Relaxed crystal structures

NaCrS2 (Fd-3m), relaxed in r2SCAN:
{"group": "Fd-3m", "origin": 2, "cell": {"a": 10.394}, "sites": [["Na", "16c", 0, 0, 0], ["Cr", "16d", 0.5, 0.5, 0.5], ["S", "32e", 0.2646, 0.2646, 0.2646]]}

AgCrS2 (Fd-3m), relaxed in r2SCAN:
{"group": "Fd-3m", "origin": 2, "cell": {"a": 10.339}, "sites": [["Ag", "16c", 0, 0, 0], ["Cr", "16d", 0.5, 0.5, 0.5], ["S", "32e", 0.2629, 0.2629, 0.2629]]}

CaCr2S4 (Fd-3m), relaxed in r2SCAN:
{"group": "Fd-3m", "origin": 2, "cell": {"a": 10.543}, "sites": [["Ca", "8a", 0.125, 0.125, 0.125], ["Cr", "16d", 0.5, 0.5, 0.5], ["S", "32e", 0.2688, 0.2688, 0.2688]]}

Tl3CrS4 (I-43m), relaxed in r2SCAN:
{"group": "I-43m", "cell": {"a": 7.523}, "sites": [["Tl", "6b", 0, 0.5, 0.5], ["Cr", "2a", 0, 0, 0], ["S", "8c", 0.1636, 0.1636, 0.1636]]}

CrSbS3 (Pnma), relaxed in r2SCAN:
{"group": "Pnma", "cell": {"a": 8.886, "b": 3.642, "c": 12.911}, "sites": [["Cr", "4c", 0.1548, 0.25, 0.045], ["Sb", "4c", 0.0324, 0.25, 0.6602], ["S", "4c", 0.1741, 0.25, 0.4891], ["S", "4c", 0.2861, 0.25, 0.2107], ["S", "4c", 0.5001, 0.25, 0.6051]]}
